Relaxed point defects in SrGa2O4 (P21/c)

Each is one defect in a periodic cell, named by the atoms that it adds and removes. Nearby atoms may have rearranged, and its site needn't be the most stable one. Unless it was free, the lattice is the bulk crystal's, which may come from another functional.

Cd in place of one Ga atom (CdGa31O64Sr16, charge -1), loosely relaxed in r2SCAN:
112
Lattice="8.3873 -8.9895 0.0021 -8.3873 -8.9895 -0.0021 -7.6436 0 -10.6633" pbc="T T T"
O -5.875 -3.949 -10.267
O -5.889 -12.959 -10.194
O -5.597 -9.881 -10.152
O -13.87 -9.787 -10.25
O -3.59 -5.931 -10.062
O -6.425 -6.833 -9.867
O -11.986 -5.973 -9.945
O -6.457 -15.82 -9.802
Ga -1.909 -5.353 -9.543
Ga -10.304 -5.34 -9.487
Ga -5.257 -5.49 -9.418
Ga -5.28 -14.491 -9.342
Sr -7.764 -11.567 -9.274
Ga -9.594 -8.389 -9.266
Ga -1.204 -8.418 -9.294
Sr -7.774 -2.626 -9.275
Ga -6.26 -17.525 -9.156
Sr -12.243 -11.357 -9.088
Ga -6.276 -8.512 -9.145
Sr -3.878 -11.379 -9.015
O -7.98 -9.073 -8.681
O 0.416 -9.134 -8.75
O -10.204 -12.78 -8.548
O -1.79 -12.768 -8.499
O -1.349 -6.747 -8.476
O -10.774 -9.509 -8.403
O -2.38 -9.522 -8.402
O -9.706 -6.729 -8.437
O -4.884 -5.056 -7.659
O -4.915 -14.027 -7.581
O -5.91 -2.299 -7.612
O -5.497 -17.296 -7.474
O -5.969 -11.239 -7.543
O -5.475 -8.269 -7.475
O -7.723 -13.563 -7.34
O -7.678 -4.585 -7.277
Sr -3.419 -15.864 -6.878
Ga -9.423 -12.981 -6.864
Sr -3.395 -6.846 -6.924
Ga -0.996 -12.988 -6.825
Sr 0.507 -7.073 -6.818
Ga -6.107 -12.905 -6.722
Sr -7.884 -7.069 -6.725
Ga -6.026 -3.936 -6.735
Ga -10.39 -9.954 -6.636
Ga -1.997 -9.953 -6.634
Ga -5.373 -9.844 -6.505
Ga -5.408 -0.903 -6.5
O -9.205 -11.287 -6.202
O -0.848 -11.294 -6.145
O -3.679 -10.452 -6.06
O -3.678 -1.421 -6.035
O -1.717 -14.289 -5.759
O -9.726 -8.441 -5.781
O -1.426 -8.382 -5.816
O -1.821 -5.215 -5.747
O -5.936 -12.605 -4.919
O 2.054 -9.828 -4.947
O -6.186 -9.56 -4.877
O -5.767 -3.799 -4.927
O 1.237 -6.429 -4.671
O -3.825 -16.375 -4.563
O -3.924 -7.517 -4.6
O -6.779 -6.704 -4.53
Ga -2.212 -17.109 -4.169
Ga -2.212 -8.095 -4.168
Sr -8.148 -10.798 -3.994
Ga -5.604 -8.014 -4.032
Ga -1.533 -14.089 -3.941
Sr 0.212 -10.934 -3.912
Cd 2.527 -7.943 -3.936
Ga -1.606 -5.004 -3.931
Ga 1.623 -4.87 -3.857
Ga -6.592 -5.013 -3.838
Sr -4.223 -11.098 -3.72
Sr -4.303 -1.996 -3.679
O 0.099 -13.389 -3.424
O -0.042 -4.216 -3.33
O -2.105 -9.663 -3.184
O -2.089 -0.72 -3.206
O -1.564 -15.738 -3.096
O -2.685 -12.92 -3.093
O -1.666 -6.688 -3.116
O -2.843 -3.966 -3.026
O -5.227 -8.491 -2.276
O 1.989 -11.312 -2.168
O -6.335 -11.246 -2.244
O 2.475 -5.225 -2.217
O 3.368 -8.728 -2.059
O -5.869 -5.272 -2.131
O -8.04 -8.891 -1.929
O 0.394 -8.862 -1.891
Sr 4.624 -6.684 -1.718
Sr -3.756 -6.612 -1.623
Ga -1.328 -9.454 -1.497
Ga -1.367 -0.486 -1.507
Sr 0.149 -15.39 -1.365
Ga -6.421 -9.593 -1.4
Sr 0.113 -6.36 -1.383
Ga -2.363 -12.502 -1.313
Ga 1.996 -9.644 -1.314
Ga -2.408 -3.506 -1.286
Ga -5.751 -12.661 -1.214
Ga 2.621 -12.692 -1.144
O -4.064 -12.026 -0.769
O -1.217 -11.152 -0.815
O -1.273 -2.161 -0.764
O 4.296 -12.085 -0.644
O -1.761 -14.041 -0.469
O -2.095 -8.174 -0.424
O 6.306 -8.163 -0.439
O -1.797 -5.055 -0.434

Cd in place of one Ga atom (CdGa31O64Sr16, charge +1), loosely relaxed in r2SCAN:
112
Lattice="8.3873 -8.9895 0.0021 -8.3873 -8.9895 -0.0021 -7.6436 0 -10.6633" pbc="T T T"
O -13.896 -9.757 -10.269
O -5.823 -12.919 -10.193
O -5.589 -9.826 -10.164
O -5.829 -3.909 -10.236
O -12.001 -6.034 -9.954
O -3.608 -5.877 -9.952
O -6.518 -15.773 -9.83
O -6.429 -6.794 -9.827
Ga -10.296 -14.263 -9.558
Ga -10.326 -5.356 -9.53
Ga -5.285 -14.487 -9.374
Sr -7.682 -11.563 -9.282
Ga -9.566 -8.396 -9.275
Ga -1.18 -8.371 -9.324
Ga -5.28 -5.446 -9.323
Ga -6.275 -17.479 -9.19
Sr -12.199 -11.284 -9.215
Sr -7.712 -2.565 -9.218
Sr -3.803 -11.316 -9.129
Ga -6.279 -8.476 -9.115
O 0.42 -9.107 -8.758
O -7.976 -9.095 -8.651
O -1.804 -12.766 -8.588
O -10.174 -12.687 -8.596
O -9.694 -6.727 -8.471
O -1.308 -6.683 -8.545
O -2.381 -9.44 -8.426
O -10.843 -9.405 -8.349
O -4.965 -14.095 -7.59
O -5.802 -11.231 -7.577
O -4.919 -5.075 -7.558
O -5.554 -17.233 -7.49
O -5.46 -8.249 -7.472
O -5.605 -2.253 -7.46
O -7.716 -13.346 -7.334
O -7.668 -4.506 -7.304
Sr -3.417 -15.9 -7.036
Sr 0.565 -6.874 -6.954
Ga -1.03 -12.975 -6.915
Ga -9.457 -12.894 -6.883
Sr -3.364 -6.862 -6.943
Ga -6.026 -12.87 -6.713
Ga -1.916 -9.881 -6.673
Sr -7.881 -7.04 -6.713
Ga -6.024 -3.899 -6.674
Ga -10.436 -9.789 -6.588
Ga -5.281 -9.828 -6.516
Ga 2.906 -9.732 -6.394
O -0.821 -11.282 -6.262
O -9.519 -11.255 -6.068
O -3.574 -10.245 -5.952
O -1.801 -14.265 -5.866
O -1.294 -8.315 -5.866
O -1.731 -5.236 -5.809
O -9.799 -8.304 -5.675
O -3.704 -0.527 -5.638
O -5.838 -12.54 -4.915
O 1.849 -9.955 -4.939
O -6.139 -9.59 -4.901
O 1.732 -6.341 -4.935
O -5.893 -3.814 -4.847
O -6.708 -6.794 -4.587
O -3.829 -7.446 -4.519
Ga -2.559 -17.431 -4.157
Ga -2.113 -8.095 -4.228
Ga -5.515 -8.062 -4.067
Ga -1.669 -14.186 -4.041
Sr -8.112 -10.822 -4.015
Ga -1.527 -5.033 -3.988
Ga -6.626 -13.854 -3.891
Sr 0.057 -11.286 -3.946
Cd 1.561 -8.123 -3.898
Ga -6.597 -5.155 -3.821
Sr -4.193 -11.021 -3.677
Sr -4.364 -2.121 -3.646
O 0.022 -13.76 -3.392
O 0.063 -4.284 -3.401
O -2.231 -15.797 -3.337
O -2.491 -12.747 -3.216
O -1.948 -9.649 -3.23
O 3.78 -8.459 -3.231
O -1.452 -6.727 -3.173
O -2.076 -0.915 -3.167
O -2.79 -4.04 -3.074
O -5.161 -8.576 -2.311
O 1.89 -11.367 -2.184
O -6.362 -11.264 -2.231
O 2.498 -5.24 -2.193
O -5.864 -5.342 -2.121
O -8.055 -8.912 -1.98
O 0.574 -8.737 -1.955
O 3.683 -9.016 -1.853
Sr -3.705 -6.651 -1.704
Ga -1.2 -9.414 -1.559
Sr 4.496 -6.7 -1.534
Ga -1.352 -0.562 -1.492
Sr 0.015 -15.47 -1.397
Ga -2.295 -12.454 -1.393
Ga -6.424 -9.589 -1.431
Ga 2 -9.757 -1.306
Sr 0.126 -6.194 -1.284
Ga -2.408 -3.504 -1.338
Ga 2.611 -12.753 -1.18
Ga -5.735 -12.656 -1.214
O -4.018 -11.997 -0.884
O -1.095 -11.126 -0.889
O 4.269 -12.018 -0.812
O -1.262 -2.213 -0.703
O -1.845 -14.045 -0.552
O 6.374 -8.151 -0.487
O -1.876 -5.083 -0.496
O -1.967 -8.179 -0.443

Cd in place of one Ga atom (CdGa31O64Sr16, charge +3), loosely relaxed in r2SCAN:
112
Lattice="8.3873 -8.9895 0.0021 -8.3873 -8.9895 -0.0021 -7.6436 0 -10.6633" pbc="T T T"
O -5.473 -9.685 -10.331
O -5.76 -12.885 -10.168
O -13.848 -9.764 -10.239
O -5.789 -3.895 -10.201
O -11.975 -5.928 -10.002
O -3.624 -5.971 -9.888
O -6.478 -6.739 -9.758
O -6.476 -15.752 -9.7
Ga -1.922 -5.315 -9.574
Ga -10.298 -5.338 -9.5
Ga -5.225 -14.448 -9.327
Sr -7.648 -11.548 -9.322
Sr -3.709 -11.222 -9.282
Ga -9.555 -8.387 -9.27
Ga -1.137 -8.39 -9.293
Ga -5.277 -5.429 -9.276
Sr -7.692 -2.58 -9.275
Sr -12.194 -11.319 -9.174
Ga -6.232 -8.462 -9.171
Ga -6.203 -17.498 -9.148
O 0.478 -9.119 -8.76
O -7.929 -9.112 -8.743
O -10.143 -12.722 -8.628
O -1.791 -12.734 -8.557
O -1.251 -6.691 -8.556
O -10.796 -9.447 -8.36
O -9.703 -6.729 -8.448
O -2.308 -9.447 -8.33
O -5.469 -17.19 -7.45
O -4.993 -14.146 -7.517
O -5.52 -11.189 -7.544
O -5.404 -8.217 -7.532
O -4.887 -4.986 -7.521
O -7.652 -13.185 -7.367
O -7.628 -4.411 -7.366
O -5.533 -2.15 -7.231
Sr 0.752 -6.699 -7.125
Sr -3.335 -6.807 -6.962
Sr -3.347 -15.826 -6.919
Ga -9.431 -12.904 -6.907
Ga -0.982 -12.939 -6.895
Sr -7.758 -6.972 -6.832
Ga -5.948 -12.793 -6.703
Ga -10.293 -9.8 -6.642
Ga -1.785 -9.847 -6.605
Ga -6.025 -3.848 -6.617
Ga -5.151 -9.726 -6.493
Ga 3.139 -9.593 -6.304
O -0.802 -11.291 -6.108
O -9.562 -11.316 -6.017
O -1.718 -14.25 -5.852
O -1.645 -5.281 -5.848
O -3.436 -9.789 -5.721
O -9.513 -8.373 -5.747
O -1.119 -8.335 -5.706
O -11.904 -9.416 -5.573
O 1.701 -6.44 -4.951
O -5.846 -12.579 -4.882
O -6.108 -9.601 -4.919
O -6.054 -3.752 -4.782
O 2.236 -9.581 -4.575
O -6.777 -6.779 -4.617
O -3.939 -7.273 -4.492
Ga -10.631 -8.48 -4.282
Ga -2.407 -8.255 -4.297
Ga -5.592 -8.037 -4.063
Cd 0.463 -7.927 -4.089
Ga -1.734 -14.235 -4.02
Sr -8.045 -10.938 -4.032
Ga -1.481 -5.156 -4.019
Ga 1.805 -4.979 -3.897
Ga -6.681 -5.173 -3.791
Sr -0.134 -11.422 -3.719
O 2.913 -8.512 -3.718
Sr -4.225 -2.326 -3.654
Sr -4.261 -11.042 -3.62
O -2.548 -15.838 -3.537
O 0.095 -4.422 -3.371
O -0.065 -13.88 -3.275
O -1.46 -6.888 -3.256
O -2.509 -12.752 -3.232
O -2.11 -9.706 -3.184
O -2.052 -0.9 -3.155
O -2.734 -4.18 -3.077
O 3.359 -9.082 -2.486
O -5.185 -8.582 -2.325
O 1.826 -11.453 -2.189
O -6.402 -11.27 -2.188
O 2.532 -5.278 -2.171
O -5.899 -5.37 -2.107
O 0.391 -8.816 -2.011
O -8.055 -8.859 -1.894
Sr -3.711 -6.642 -1.718
Ga -1.362 -9.451 -1.521
Sr 4.436 -6.835 -1.501
Ga -1.323 -0.588 -1.47
Ga -2.352 -12.518 -1.39
Ga 1.851 -9.792 -1.449
Ga -6.423 -9.588 -1.401
Ga -2.36 -3.564 -1.362
Sr 0.095 -15.443 -1.256
Ga 2.631 -12.777 -1.18
Ga -5.745 -12.678 -1.208
Sr 0.114 -6.216 -1.245
O 4.298 -11.969 -0.982
O -4.039 -11.999 -0.869
O -1.117 -11.193 -0.936
O -1.233 -2.259 -0.737
O -1.928 -14.143 -0.606
O 6.25 -8.268 -0.454
O -1.833 -5.091 -0.463
O -2.055 -8.182 -0.424

Cd in place of one Ga atom (CdGa31O64Sr16, atomic moments summing to 0.9 μB), loosely relaxed in r2SCAN:
112
Lattice="8.3873 -8.9895 0.0021 -8.3873 -8.9895 -0.0021 -7.6436 0 -10.6633" pbc="T T T"
O -5.884 -3.95 -10.274
O -5.883 -12.95 -10.201
O -13.88 -9.786 -10.247
O -5.553 -9.838 -10.172
O -3.598 -5.893 -10.065
O -12 -5.967 -9.977
O -6.479 -15.807 -9.788
O -6.432 -6.823 -9.85
Ga -10.32 -5.36 -9.482
Ga -1.912 -5.336 -9.538
Ga -5.282 -14.488 -9.351
Ga -5.265 -5.481 -9.406
Sr -7.769 -11.576 -9.275
Ga -9.595 -8.405 -9.266
Ga -1.222 -8.422 -9.306
Sr -7.78 -2.619 -9.272
Ga -6.27 -17.519 -9.162
Sr -12.258 -11.365 -9.102
Ga -6.274 -8.504 -9.137
Sr -3.872 -11.381 -9.036
O 0.404 -9.125 -8.759
O -7.976 -9.084 -8.686
O -10.191 -12.762 -8.546
O -1.796 -12.778 -8.51
O -1.369 -6.75 -8.493
O -10.772 -9.538 -8.409
O -2.387 -9.529 -8.409
O -9.744 -6.752 -8.425
O -4.878 -5.036 -7.654
O -4.908 -14.027 -7.591
O -5.956 -11.231 -7.557
O -5.915 -2.289 -7.585
O -5.528 -17.281 -7.464
O -5.485 -8.263 -7.466
O -7.718 -13.538 -7.319
O -7.69 -4.599 -7.27
Sr -3.441 -15.862 -6.869
Ga -9.423 -12.965 -6.856
Sr 0.484 -7.059 -6.874
Sr -3.406 -6.852 -6.918
Ga -1.011 -12.991 -6.833
Ga -6.085 -12.894 -6.732
Sr -7.902 -7.076 -6.72
Ga -6.043 -3.941 -6.732
Ga -1.998 -9.952 -6.642
Ga -10.427 -9.942 -6.629
Ga -5.373 -9.842 -6.502
Ga -5.456 -0.881 -6.484
O -9.265 -11.277 -6.156
O -0.849 -11.297 -6.159
O -3.676 -10.425 -6.039
O -3.718 -1.283 -5.953
O -1.749 -14.282 -5.758
O -9.838 -8.38 -5.792
O -1.418 -8.38 -5.829
O -1.799 -5.237 -5.763
O -5.887 -12.609 -4.928
O 2.021 -9.789 -4.908
O -6.21 -9.567 -4.881
O -5.787 -3.789 -4.925
O 1.403 -6.455 -4.746
O -3.922 -7.512 -4.579
O -6.781 -6.711 -4.535
O -3.85 -16.238 -4.371
Ga -2.208 -8.111 -4.183
Ga -2.224 -17.133 -4.132
Sr -8.143 -10.844 -3.968
Ga -5.61 -8.026 -4.037
Ga -1.533 -14.079 -3.947
Sr 0.188 -10.964 -3.916
Cd 2.528 -7.957 -3.872
Ga -1.593 -5.038 -3.949
Ga 1.704 -4.881 -3.868
Ga -6.59 -5.025 -3.84
Sr -4.214 -11.08 -3.707
Sr -4.299 -2.082 -3.679
O 0.101 -13.408 -3.411
O 0.012 -4.302 -3.383
O -2.08 -9.67 -3.187
O -2.106 -0.738 -3.202
O -1.562 -15.742 -3.113
O -2.687 -12.928 -3.084
O -1.629 -6.715 -3.13
O -2.795 -3.976 -3.038
O -5.231 -8.511 -2.283
O -6.338 -11.265 -2.239
O 1.978 -11.322 -2.181
O 2.5 -5.25 -2.214
O 3.401 -8.77 -2.106
O -5.855 -5.277 -2.139
O -8.051 -8.9 -1.925
O 0.436 -8.827 -1.924
Sr 4.663 -6.634 -1.685
Sr -3.747 -6.64 -1.639
Ga -1.291 -9.437 -1.512
Ga -1.371 -0.508 -1.499
Sr 0.162 -15.393 -1.366
Ga -6.426 -9.604 -1.401
Ga -2.344 -12.485 -1.312
Ga 1.986 -9.675 -1.327
Sr 0.092 -6.328 -1.34
Ga -2.409 -3.52 -1.284
Ga -5.738 -12.673 -1.209
Ga 2.623 -12.701 -1.152
O -4.053 -12.019 -0.777
O -1.176 -11.143 -0.842
O -1.245 -2.191 -0.787
O 4.293 -12.04 -0.698
O -1.762 -14.038 -0.471
O 6.27 -8.189 -0.453
O -2.059 -8.172 -0.427
O -1.821 -5.07 -0.433

Cd in place of one Ga atom (CdGa31O64Sr16, charge +2, atomic moments summing to 0.9 μB), loosely relaxed in r2SCAN:
112
Lattice="8.3873 -8.9895 0.0021 -8.3873 -8.9895 -0.0021 -7.6436 0 -10.6633" pbc="T T T"
O -13.882 -9.757 -10.264
O -5.785 -12.902 -10.178
O -5.611 -9.806 -10.194
O -5.808 -3.901 -10.22
O -11.994 -5.967 -10.011
O -3.609 -5.921 -9.904
O -6.44 -6.769 -9.803
O -6.503 -15.763 -9.74
Ga -10.297 -14.271 -9.556
Ga -10.313 -5.349 -9.541
Ga -5.25 -14.468 -9.35
Sr -7.644 -11.528 -9.278
Sr -3.724 -11.243 -9.252
Ga -9.577 -8.384 -9.272
Ga -1.155 -8.364 -9.312
Ga -5.277 -5.436 -9.294
Sr -7.705 -2.577 -9.265
Ga -6.24 -17.5 -9.157
Sr -12.207 -11.298 -9.191
Ga -6.271 -8.461 -9.118
O 0.441 -9.123 -8.778
O -7.971 -9.079 -8.663
O -10.15 -12.692 -8.611
O -1.8 -12.747 -8.603
O -9.718 -6.719 -8.465
O -1.269 -6.676 -8.544
O -10.839 -9.419 -8.363
O -2.341 -9.417 -8.363
O -5.529 -17.227 -7.458
O -4.99 -14.151 -7.548
O -5.567 -11.21 -7.546
O -5.429 -8.218 -7.493
O -4.892 -5.029 -7.536
O -7.653 -4.471 -7.355
O -5.58 -2.202 -7.355
O -7.663 -13.214 -7.347
Sr 0.702 -6.736 -7.068
Sr -3.398 -15.887 -6.972
Ga -1.014 -12.968 -6.935
Ga -9.436 -12.889 -6.897
Sr -3.342 -6.829 -6.945
Sr -7.838 -7.012 -6.771
Ga -5.953 -12.824 -6.703
Ga -6.03 -3.875 -6.655
Ga -10.395 -9.802 -6.627
Ga -1.798 -9.833 -6.637
Ga -5.161 -9.758 -6.499
Ga 2.929 -9.666 -6.296
O -0.815 -11.3 -6.214
O -9.561 -11.284 -6.035
O -1.77 -14.257 -5.88
O -1.652 -5.276 -5.851
O -3.448 -9.864 -5.776
O -9.661 -8.353 -5.726
O -1.071 -8.347 -5.734
O -3.641 -0.462 -5.6
O -5.802 -12.577 -4.893
O -6.09 -9.605 -4.909
O 1.755 -6.42 -4.936
O 1.931 -9.862 -4.781
O -6.002 -3.801 -4.817
O -6.704 -6.806 -4.631
O -3.842 -7.315 -4.461
Ga -10.823 -8.473 -4.27
Ga -2.234 -8.188 -4.264
Ga -5.515 -8.055 -4.071
Cd 0.799 -8.101 -4.092
Ga -1.707 -14.208 -4.05
Sr -8.075 -10.868 -4.031
Ga -1.463 -5.12 -4.024
Sr 0.041 -11.369 -3.895
Ga 1.803 -4.945 -3.901
Ga -6.638 -5.197 -3.813
Sr -4.345 -2.215 -3.652
Sr -4.214 -11.03 -3.642
O -2.468 -15.808 -3.49
O 0.102 -4.338 -3.414
O -0.021 -13.861 -3.341
O -1.33 -6.848 -3.263
O -2.49 -12.75 -3.224
O -2.025 -9.695 -3.208
O 3.386 -8.449 -3.231
O -2.128 -0.89 -3.157
O -2.753 -4.15 -3.11
O -5.171 -8.566 -2.315
O 1.851 -11.416 -2.17
O -6.381 -11.248 -2.215
O 2.512 -5.243 -2.171
O -5.894 -5.37 -2.113
O 3.509 -9.088 -2.002
O -8.073 -8.881 -1.958
O 0.441 -8.773 -1.946
Sr -3.69 -6.632 -1.733
Ga -1.314 -9.443 -1.531
Sr 4.475 -6.7 -1.517
Ga -1.361 -0.565 -1.494
Ga -2.312 -12.48 -1.392
Ga -6.434 -9.572 -1.424
Ga -2.372 -3.545 -1.392
Sr 0.065 -15.453 -1.305
Ga 1.827 -9.802 -1.326
Sr 0.149 -6.204 -1.281
Ga 2.625 -12.782 -1.179
Ga -5.745 -12.646 -1.214
O -4.024 -12 -0.88
O 4.291 -12.004 -0.939
O -1.106 -11.159 -0.882
O -1.262 -2.231 -0.743
O -1.893 -14.098 -0.581
O 6.298 -8.194 -0.477
O -1.843 -5.093 -0.503
O -2.046 -8.187 -0.432

V in place of one Ga atom (Ga31O64Sr16V, charge +2), loosely relaxed in r2SCAN:
112
Lattice="8.3873 -8.9895 0.0021 -8.3873 -8.9895 -0.0021 -7.6436 0 -10.6633" pbc="T T T"
O -13.899 -9.776 -10.255
O -5.808 -12.861 -10.151
O -5.539 -9.802 -10.242
O -5.838 -3.911 -10.211
O -6.46 -15.784 -9.859
O -6.408 -6.795 -9.859
O -3.545 -5.961 -9.893
O -11.951 -6.022 -9.783
Ga -5.269 -14.479 -9.472
Ga -10.238 -5.323 -9.467
Ga -1.846 -5.332 -9.506
Sr -7.809 -11.521 -9.373
Ga -5.248 -5.456 -9.363
Ga -9.569 -8.393 -9.27
Ga -1.154 -8.358 -9.262
Sr -7.743 -2.58 -9.252
Ga -6.25 -17.485 -9.17
Ga -6.27 -8.485 -9.189
Sr -12.251 -11.328 -9.07
Sr -3.794 -11.25 -9.104
O -7.952 -9.119 -8.736
O 0.444 -9.09 -8.698
O -10.07 -12.736 -8.54
O -1.808 -12.739 -8.507
O -9.615 -6.724 -8.455
O -10.776 -9.462 -8.381
O -2.384 -9.403 -8.364
O -1.203 -6.683 -8.435
O -5.045 -14.013 -7.58
O -4.895 -5.034 -7.594
O -5.468 -17.248 -7.494
O -5.48 -8.32 -7.507
O -5.937 -2.251 -7.55
O -5.995 -11.348 -7.427
O -7.698 -4.582 -7.267
Sr -3.341 -15.906 -6.999
O -7.659 -13.528 -7.039
Sr -3.379 -6.885 -7.023
Ga -1.01 -12.974 -6.827
Ga -9.522 -12.935 -6.796
V -6.083 -12.931 -6.716
Sr 0.505 -7.239 -6.672
Sr -7.866 -7.053 -6.706
Ga -6.062 -3.91 -6.709
Ga -2 -9.967 -6.631
Ga -10.389 -9.931 -6.626
Ga -5.361 -0.846 -6.51
Ga -5.308 -9.783 -6.44
O -9.207 -11.266 -6.163
O -0.819 -11.277 -6.164
O -3.69 -10.593 -6.152
O -3.671 -1.47 -6.057
O -1.796 -14.26 -5.78
O -9.789 -8.396 -5.771
O -1.42 -8.425 -5.774
O -1.796 -5.28 -5.769
O -5.776 -12.88 -5.015
O -6.236 -9.636 -4.87
O 2.14 -9.568 -4.908
O -5.865 -3.734 -4.89
O -3.996 -7.751 -4.776
O -3.973 -16.552 -4.686
O -6.809 -6.709 -4.47
O 1.565 -6.717 -4.511
Ga -2.29 -17.118 -4.164
Ga -2.287 -8.133 -4.174
Ga -1.594 -14.061 -3.965
Ga -5.655 -8.051 -4.026
Ga 2.757 -8.04 -4.046
Sr 0.234 -10.909 -3.947
Sr -8.255 -10.825 -3.889
Ga -1.601 -5.054 -3.949
Ga 1.716 -5.062 -3.787
Ga -6.634 -5.002 -3.812
Sr -4.199 -11.048 -3.679
Sr -4.259 -2.112 -3.726
O 0.06 -4.344 -3.519
O 0.043 -13.399 -3.405
O -2.152 -9.693 -3.187
O -2.18 -0.697 -3.164
O -1.735 -15.713 -3.12
O -2.755 -12.925 -3.09
O -1.773 -6.709 -3.127
O -2.71 -3.893 -3.069
O -6.345 -11.252 -2.261
O -5.24 -8.493 -2.278
O 3.135 -8.484 -2.284
O 2.025 -11.236 -2.214
O -5.882 -5.219 -2.099
O 2.514 -5.217 -2.141
O -8.074 -8.906 -1.963
O 0.316 -8.856 -1.933
Sr 4.6 -6.635 -1.58
Ga -1.381 -9.468 -1.51
Sr -3.796 -6.643 -1.526
Ga -1.397 -0.484 -1.482
Sr 0.086 -15.419 -1.442
Ga -6.447 -9.591 -1.407
Ga 1.934 -9.567 -1.401
Ga -2.386 -12.505 -1.324
Sr 0.067 -6.423 -1.346
Ga -2.382 -3.498 -1.29
Ga -5.759 -12.623 -1.176
Ga 2.623 -12.612 -1.168
O -1.222 -11.166 -0.844
O -1.223 -2.172 -0.785
O -4.065 -12.014 -0.734
O 4.319 -12.036 -0.702
O -1.776 -14.039 -0.471
O -1.84 -5.078 -0.465
O -2.107 -8.177 -0.422
O 6.289 -8.161 -0.41

V in place of one Ga atom (Ga31O64Sr16V, atomic moments summing to 1.9 μB), loosely relaxed in r2SCAN:
112
Lattice="8.3873 -8.9895 0.0021 -8.3873 -8.9895 -0.0021 -7.6436 0 -10.6633" pbc="T T T"
O -5.857 -12.91 -10.209
O -13.88 -9.774 -10.241
O -5.497 -9.781 -10.225
O -5.864 -3.921 -10.226
O -11.974 -5.953 -9.962
O -3.591 -5.948 -9.972
O -6.442 -15.79 -9.84
O -6.441 -6.803 -9.85
Ga -10.284 -5.35 -9.49
Ga -1.901 -5.343 -9.506
Ga -5.266 -14.463 -9.369
Ga -5.271 -5.471 -9.38
Sr -7.775 -11.584 -9.274
Ga -9.589 -8.406 -9.274
Ga -1.203 -8.409 -9.281
Sr -7.779 -2.599 -9.267
Ga -6.256 -17.486 -9.167
Ga -6.26 -8.495 -9.165
Sr -12.26 -11.358 -9.06
Sr -3.868 -11.355 -9.053
O -7.962 -9.1 -8.734
O 0.426 -9.099 -8.741
O -10.175 -12.763 -8.526
O -1.783 -12.765 -8.517
O -1.318 -6.741 -8.459
O -10.766 -9.519 -8.392
O -2.375 -9.513 -8.386
O -9.706 -6.747 -8.438
O -4.903 -14.012 -7.606
O -5.962 -11.232 -7.558
O -4.899 -5.022 -7.618
O -5.963 -2.262 -7.562
O -5.495 -17.265 -7.477
O -5.493 -8.264 -7.478
O -7.707 -13.569 -7.282
O -7.705 -4.607 -7.258
Sr -3.414 -15.852 -6.914
Sr -3.404 -6.86 -6.946
Ga -9.409 -12.978 -6.836
Ga -1.019 -12.987 -6.828
Sr 0.501 -7.072 -6.762
Ga -6.076 -12.894 -6.726
Sr -7.883 -7.089 -6.731
Ga -6.073 -3.92 -6.722
Ga -10.405 -9.957 -6.625
Ga -2.001 -9.959 -6.622
Ga -5.38 -9.838 -6.506
Ga -5.398 -0.864 -6.506
O -9.241 -11.29 -6.143
O -0.839 -11.295 -6.144
O -3.686 -10.433 -6.04
O -3.7 -1.436 -6.029
O -1.78 -14.264 -5.753
O -9.809 -8.402 -5.79
O -1.412 -8.4 -5.792
O -1.777 -5.271 -5.761
O -5.878 -12.659 -4.916
O -6.229 -9.564 -4.888
O 2.107 -9.611 -4.898
O -5.861 -3.721 -4.909
O -3.942 -16.516 -4.569
O -3.946 -7.527 -4.613
O 1.558 -6.603 -4.602
O -6.797 -6.688 -4.528
Ga -2.246 -17.136 -4.152
Ga -2.249 -8.133 -4.166
Ga -5.631 -8.018 -4.044
V 2.689 -8.007 -4.045
Ga -1.566 -14.071 -3.94
Sr -8.146 -10.879 -3.945
Sr 0.228 -10.914 -3.923
Ga -1.579 -5.069 -3.946
Ga -6.619 -5 -3.835
Ga 1.735 -4.945 -3.848
Sr -4.234 -11.108 -3.716
Sr -4.251 -2.106 -3.699
O 0.065 -13.391 -3.399
O 0.037 -4.358 -3.394
O -2.135 -9.702 -3.186
O -2.118 -0.738 -3.194
O -1.657 -15.734 -3.112
O -2.734 -12.95 -3.061
O -1.665 -6.736 -3.119
O -2.762 -3.975 -3.051
O -5.257 -8.479 -2.284
O 3.19 -8.545 -2.265
O 2.032 -11.259 -2.21
O -6.337 -11.241 -2.223
O 2.512 -5.219 -2.167
O -5.86 -5.232 -2.145
O -8.065 -8.883 -1.925
O 0.346 -8.871 -1.928
Sr -3.766 -6.626 -1.622
Sr 4.614 -6.645 -1.637
Ga -1.361 -9.472 -1.501
Ga -1.378 -0.506 -1.497
Sr 0.138 -15.387 -1.392
Ga -6.437 -9.579 -1.392
Ga 1.966 -9.592 -1.379
Sr 0.129 -6.382 -1.39
Ga -2.372 -12.507 -1.295
Ga -2.381 -3.525 -1.29
Ga -5.751 -12.643 -1.181
Ga 2.633 -12.648 -1.167
O -1.204 -11.171 -0.822
O -1.212 -2.196 -0.805
O -4.061 -12.031 -0.721
O 4.322 -12.025 -0.717
O -1.785 -14.063 -0.458
O -2.128 -8.198 -0.427
O 6.243 -8.212 -0.432
O -1.793 -5.077 -0.447
